Relaxed structures from a DFT study of Pd on Hf's site in HfO2 (P21/c)

They can include metastable forms and reference structures, such as a clean host or a free molecule. Learned potentials proposed many of the starting structures, and made any amorphous part.

A periodic cell (Hf47O96Pd), relaxed in r2SCAN:
144
Lattice="-4.2421 10.3633 -5.2226 4.2421 10.3633 5.2226 11.0983 -5.1817 -5.2226" pbc="T T T"
Hf 7.676 7.536 -8.948
O 6.166 6.425 -7.944
O 6.652 3.917 -7.713
O 6.658 9.094 -7.732
O 8.485 1.74 -7.01
O 3.372 6.904 -7.021
O 8.41 6.917 -7.034
Hf 5.089 2.792 -6.749
Hf -0.029 7.977 -6.745
Hf 5.088 7.99 -6.738
Hf 7.305 0.222 -6.304
Hf 2.199 5.391 -6.315
Hf 7.291 5.373 -6.287
Hf 7.366 10.535 -6.334
Hf 2.191 10.583 -6.306
O 9.116 9.404 -6.07
O 9.037 -0.846 -6.036
O 3.921 4.304 -6.033
O 9.036 4.344 -6.038
O -1.209 9.497 -6.036
O 3.912 9.496 -6.034
O 10.851 6.655 -5.371
O 5.764 11.674 -5.353
O 10.829 -3.846 -5.338
O 5.735 1.339 -5.327
O 10.857 1.355 -5.334
O 0.641 6.518 -5.338
O 5.723 6.513 -5.331
O 0.623 11.707 -5.323
O 10.853 11.728 -5.33
O 6.232 3.848 -5.1
O 1.104 9.031 -5.111
O 6.233 9.022 -5.116
O 8.085 11.194 -4.466
O 8.044 0.867 -4.4
O 2.936 6.047 -4.41
O 8.03 6.037 -4.402
O -2.19 11.25 -4.422
O 2.932 11.232 -4.409
Hf -0.483 10.137 -4.153
Hf 9.765 -0.209 -4.133
Hf 4.653 4.97 -4.125
Hf 9.764 4.992 -4.135
Hf 4.661 10.149 -4.143
Hf 9.815 10.093 -4.143
Hf 9.756 15.31 -4.136
Hf 6.877 2.379 -3.686
Hf 11.983 2.387 -3.701
Hf 1.765 7.566 -3.701
Hf 6.875 7.56 -3.697
Hf 11.982 7.611 -3.712
Hf 1.756 12.746 -3.69
Hf 6.889 12.701 -3.728
Hf 11.984 12.733 -3.7
O 8.6 -1.731 -3.426
O 3.48 3.464 -3.408
O 8.608 3.463 -3.425
O 3.487 8.641 -3.423
O 8.594 8.632 -3.407
O -1.646 8.659 -3.41
O -1.673 13.839 -3.429
O 3.466 13.832 -3.421
O 8.6 13.793 -3.436
O 10.429 1.248 -2.726
O 5.302 1.259 -2.713
O 5.297 6.44 -2.715
O 10.418 6.44 -2.734
O 0.193 6.46 -2.721
O 0.108 11.628 -2.724
O 5.303 11.621 -2.738
O 10.429 11.598 -2.723
O 5.302 16.796 -2.725
O 5.792 -1.257 -2.49
O 0.698 3.942 -2.495
O 5.792 3.925 -2.483
O 10.915 3.926 -2.499
O 0.68 9.146 -2.507
O 5.793 9.111 -2.498
O 5.798 14.278 -2.509
O 10.89 9.088 -2.441
O 0.633 14.233 -2.444
O 2.5 1.724 -1.801
O 7.62 1.726 -1.796
O 12.742 1.712 -1.816
O 2.503 6.912 -1.796
O 7.607 6.904 -1.797
O 12.726 6.923 -1.792
O 2.495 12.086 -1.819
O 7.623 12.062 -1.828
Pd -0.987 13.06 -1.77
O 2.498 17.266 -1.799
Hf -0.897 2.82 -1.532
Hf 4.214 2.812 -1.511
Hf 9.351 2.8 -1.522
Hf -0.89 8.009 -1.526
Hf 4.216 8.005 -1.516
Hf 9.326 7.989 -1.507
Hf 4.224 13.178 -1.529
Hf 1.312 0.22 -1.095
Hf 1.326 5.41 -1.085
Hf 6.442 5.402 -1.082
Hf 11.557 5.41 -1.101
Hf 1.296 10.629 -1.073
Hf 6.434 10.578 -1.085
Hf 1.299 15.731 -1.049
O 3.037 4.307 -0.777
O 8.164 4.31 -0.812
O 13.273 4.314 -0.816
O 3.031 9.514 -0.812
O 8.151 9.493 -0.793
O 3.061 14.686 -0.811
O 4.86 6.519 -0.101
O 9.982 6.511 -0.114
O 4.86 11.703 -0.119
O 10.475 3.831 0.108
O 0.242 3.852 0.112
O 5.356 3.863 0.143
O 5.35 9.033 0.116
O 10.465 9.032 0.135
O 0.235 9.066 0.112
O 5.37 14.211 0.108
O 0.246 19.407 0.118
O 0.402 14.381 0.299
O 2.065 6.049 0.817
O 12.284 6.036 0.815
O 7.185 6.051 0.809
O 2.038 11.237 0.816
O 7.179 11.242 0.806
O 2.118 16.471 0.806
Hf 3.799 4.996 1.105
Hf 8.909 4.958 1.084
Hf 8.899 10.149 1.099
Hf 3.769 10.153 1.08
Hf 3.797 15.344 1.084
Hf 6.01 7.554 1.537
Hf 11.115 7.555 1.527
Hf 6 12.743 1.524
O 2.612 8.637 1.794
O 7.722 8.643 1.806
O 2.647 13.821 1.805
O 4.441 6.423 2.509
O 4.429 11.624 2.497
O 4.917 9.108 2.724
Hf 3.355 7.991 3.702

A periodic cell (Hf47O96Pd, charge -1, net moment 1 μB), relaxed in r2SCAN:
144
Lattice="-4.2421 10.3633 -5.2226 4.2421 10.3633 5.2226 11.0983 -5.1817 -5.2226" pbc="T T T"
Hf 7.73 7.558 -8.915
O 6.17 6.424 -7.939
O 6.669 3.916 -7.709
O 6.664 9.1 -7.709
O 8.495 1.734 -7.037
O 3.368 6.907 -7.013
O 8.473 6.899 -7.011
Hf -0.018 7.997 -6.759
Hf 5.105 2.761 -6.716
Hf 5.096 7.98 -6.744
Hf 7.302 0.256 -6.282
Hf 2.212 5.392 -6.302
Hf 7.304 5.366 -6.296
Hf 2.182 10.578 -6.339
Hf 7.311 10.574 -6.315
O 9.037 -0.87 -6.039
O 3.928 4.305 -6.029
O 9.052 4.331 -6.042
O -1.196 9.503 -6.033
O 3.917 9.498 -6.044
O 9.036 9.499 -6.036
O 5.598 1.175 -5.507
O 10.859 11.696 -5.354
O 10.848 -3.846 -5.327
O 10.857 1.34 -5.336
O 0.628 6.516 -5.338
O 5.743 6.495 -5.333
O 10.854 6.524 -5.339
O 0.623 11.694 -5.345
O 5.744 11.695 -5.338
O 6.215 3.765 -5.076
O 1.121 9.03 -5.122
O 6.224 9.021 -5.109
O 8.027 0.82 -4.425
O 2.941 6.04 -4.406
O 8.047 6.03 -4.401
O -2.18 11.231 -4.405
O 2.939 11.241 -4.438
O 8.048 11.219 -4.409
Hf 9.721 -0.194 -4.14
Hf 4.675 4.932 -4.123
Hf 9.791 4.987 -4.148
Hf -0.455 10.147 -4.139
Hf 4.653 10.147 -4.143
Hf 9.78 10.147 -4.13
Hf 9.769 15.312 -4.118
Hf 11.987 2.371 -3.703
Hf 1.763 7.548 -3.706
Hf 6.873 7.551 -3.701
Hf 11.991 7.57 -3.692
Hf 1.762 12.737 -3.704
Hf 6.88 12.73 -3.693
Hf 11.995 12.735 -3.709
Pd 6.965 2.509 -3.461
O 8.61 -1.76 -3.424
O 3.459 3.457 -3.417
O 8.7 3.456 -3.414
O -1.62 8.639 -3.428
O 8.598 8.637 -3.426
O 3.471 8.65 -3.426
O -1.637 13.817 -3.417
O 3.482 13.82 -3.421
O 8.598 13.806 -3.421
O 10.435 11.639 -2.774
O 5.301 1.299 -2.735
O 10.431 1.258 -2.719
O 0.19 6.438 -2.727
O 10.425 6.443 -2.725
O 5.295 6.483 -2.734
O 0.188 11.62 -2.729
O 5.283 11.621 -2.732
O 5.304 16.802 -2.724
O 5.802 -1.245 -2.51
O 0.681 3.928 -2.497
O 10.943 3.935 -2.494
O 0.686 9.11 -2.505
O 5.789 9.116 -2.504
O 10.902 9.116 -2.498
O 0.675 14.287 -2.491
O 5.795 14.291 -2.501
O 5.707 4.039 -2.426
O 2.492 1.727 -1.796
O 7.662 1.701 -1.786
O 12.732 1.725 -1.797
O 2.497 6.911 -1.799
O 7.622 6.899 -1.809
O 12.731 6.916 -1.793
O 2.5 12.09 -1.803
O 7.581 12.093 -1.802
O 2.501 17.28 -1.792
Hf -0.885 2.818 -1.511
Hf 4.225 2.815 -1.528
Hf 9.381 2.828 -1.514
Hf -0.892 7.99 -1.524
Hf 4.222 7.99 -1.53
Hf 9.339 7.998 -1.518
Hf -0.901 13.168 -1.525
Hf 4.227 13.169 -1.526
Hf 1.322 0.223 -1.083
Hf 1.322 5.395 -1.081
Hf 6.44 5.427 -1.072
Hf 11.566 5.409 -1.087
Hf 1.327 10.58 -1.093
Hf 6.436 10.572 -1.083
Hf 1.327 15.762 -1.095
O 3.04 4.318 -0.798
O 8.155 4.305 -0.806
O 13.284 4.319 -0.81
O 8.113 9.447 -0.802
O 3.046 9.507 -0.816
O 3.051 14.68 -0.817
O 4.868 6.522 -0.11
O 9.978 6.499 -0.117
O 4.855 11.696 -0.113
O 0.249 3.848 0.115
O 5.354 3.844 0.139
O 10.481 3.845 0.112
O 0.261 9.032 0.108
O 5.345 9.028 0.114
O 10.47 8.99 0.109
O 0.249 14.212 0.113
O 5.358 14.205 0.111
O 0.246 19.393 0.117
O 2.068 6.05 0.816
O 12.288 6.033 0.82
O 7.185 6.051 0.831
O 2.057 11.229 0.815
O 7.165 11.219 0.816
O 2.069 16.406 0.804
Hf 3.787 4.962 1.093
Hf 8.904 4.963 1.089
Hf 3.782 10.149 1.089
Hf 8.942 10.195 1.062
Hf 3.791 15.328 1.085
Hf 6.018 7.574 1.528
Hf 11.116 7.551 1.52
Hf 6.001 12.729 1.525
O 2.617 8.634 1.797
O 7.733 8.649 1.803
O 2.619 13.818 1.798
O 4.439 6.439 2.494
O 4.424 11.616 2.503
O 4.925 9.111 2.728
Hf 3.354 7.989 3.697

A periodic cell (Hf47O96Pd, charge -2), relaxed in r2SCAN:
144
Lattice="-4.2421 10.3633 -5.2226 4.2421 10.3633 5.2226 11.0983 -5.1817 -5.2226" pbc="T T T"
Hf 7.754 7.552 -8.914
O 6.188 6.417 -7.945
O 6.684 3.916 -7.733
O 6.681 9.098 -7.71
O 8.532 1.684 -7.043
O 3.371 6.897 -7.015
O 8.479 6.945 -7
Hf 5.086 2.833 -6.751
Hf -0.004 8.001 -6.751
Hf 5.087 7.993 -6.737
Hf 7.34 0.197 -6.288
Hf 2.192 5.396 -6.306
Hf 7.304 5.411 -6.314
Hf 2.171 10.617 -6.327
Hf 7.304 10.59 -6.301
O 9.064 -0.881 -6.053
O 9.056 4.351 -6.074
O 3.879 4.303 -6.028
O -1.19 9.51 -6.033
O 3.925 9.496 -6.042
O 9.046 9.522 -6.034
O 5.7 1.327 -5.368
O 10.848 -3.857 -5.333
O 10.847 1.328 -5.326
O 0.614 6.515 -5.337
O 10.854 6.526 -5.321
O 5.737 6.554 -5.335
O 0.61 11.716 -5.26
O 5.744 11.698 -5.326
O 10.857 11.7 -5.341
O 6.162 3.991 -5.164
O 1.102 9.015 -5.11
O 6.246 9.047 -5.107
Pd 7.161 2.411 -4.427
O 2.916 6.039 -4.399
O 8.044 6.039 -4.397
O -2.191 11.204 -4.385
O 8.059 11.24 -4.405
O 8.023 0.647 -4.321
O 2.88 11.152 -4.318
Hf 9.792 -0.245 -4.123
Hf 4.655 4.955 -4.087
Hf 9.772 4.955 -4.137
Hf -0.443 10.151 -4.128
Hf 4.642 10.157 -4.139
Hf 9.78 10.158 -4.128
Hf 9.775 15.325 -4.145
Hf 11.968 2.378 -3.691
Hf 1.763 7.556 -3.701
Hf 6.875 7.572 -3.708
Hf 11.981 7.55 -3.689
Hf 1.757 12.73 -3.692
Hf 6.859 12.744 -3.712
Hf 11.994 12.732 -3.699
O 8.656 -1.819 -3.452
O 8.686 3.366 -3.52
O 3.501 13.793 -3.451
O 3.453 3.443 -3.434
O -1.617 8.621 -3.431
O 3.494 8.615 -3.432
O 8.613 8.644 -3.428
O -1.62 13.809 -3.419
O 8.601 13.817 -3.429
O 10.421 1.232 -2.712
O 0.197 6.438 -2.725
O 10.405 6.439 -2.716
O 5.298 6.513 -2.742
O 0.176 11.616 -2.69
O 5.295 11.634 -2.725
O 10.433 11.625 -2.727
O 5.298 16.792 -2.727
O 5.095 1.128 -2.565
O 5.844 -1.298 -2.505
O 0.668 3.931 -2.501
O 10.919 3.935 -2.52
O 0.688 9.111 -2.5
O 5.796 9.139 -2.503
O 10.92 9.11 -2.49
O 0.681 14.292 -2.489
O 5.794 14.291 -2.503
O 5.652 4.065 -2.432
O 12.729 1.736 -1.796
O 2.444 1.769 -1.768
O 2.497 6.921 -1.784
O 7.596 6.949 -1.789
O 12.72 6.903 -1.792
O 2.482 12.125 -1.763
O 7.608 12.103 -1.803
O 2.497 17.294 -1.788
O 7.575 1.748 -1.567
Hf 4.282 2.786 -1.558
Hf 9.218 2.768 -1.571
Hf -0.882 2.789 -1.529
Hf -0.884 7.988 -1.526
Hf 4.232 7.996 -1.531
Hf 9.329 8.004 -1.51
Hf -0.888 13.181 -1.51
Hf 4.226 13.169 -1.526
Hf 1.337 0.223 -1.088
Hf 1.342 5.388 -1.078
Hf 6.422 5.408 -1.102
Hf 11.53 5.376 -1.094
Hf 1.322 10.585 -1.084
Hf 6.457 10.587 -1.082
Hf 1.331 15.768 -1.096
O 8.182 4.385 -0.857
O 3.045 4.316 -0.801
O 13.281 4.318 -0.828
O 3.058 9.523 -0.83
O 8.176 9.527 -0.818
O 3.059 14.701 -0.833
O 4.861 6.524 -0.114
O 9.98 6.519 -0.11
O 4.86 11.697 -0.115
O 0.27 3.825 0.11
O 5.374 3.85 0.139
O 10.464 3.845 0.107
O 0.26 9.026 0.098
O 5.363 9.027 0.108
O 10.476 9.015 0.11
O 0.252 14.215 0.121
O 5.345 14.204 0.113
O 0.247 19.382 0.105
O 2.056 6.039 0.827
O 7.171 6.039 0.838
O 12.281 6.01 0.814
O 2.053 11.211 0.827
O 7.161 11.213 0.827
O 2.062 16.397 0.808
Hf 3.79 4.956 1.075
Hf 8.899 4.964 1.073
Hf 3.788 10.143 1.081
Hf 8.945 10.196 1.14
Hf 3.789 15.328 1.088
Hf 11.123 7.55 1.52
Hf 6.021 7.564 1.523
Hf 6.003 12.731 1.533
O 2.621 8.622 1.782
O 7.743 8.646 1.799
O 2.617 13.802 1.782
O 4.44 6.44 2.494
O 4.41 11.608 2.493
O 4.928 9.113 2.719
Hf 3.357 7.989 3.689
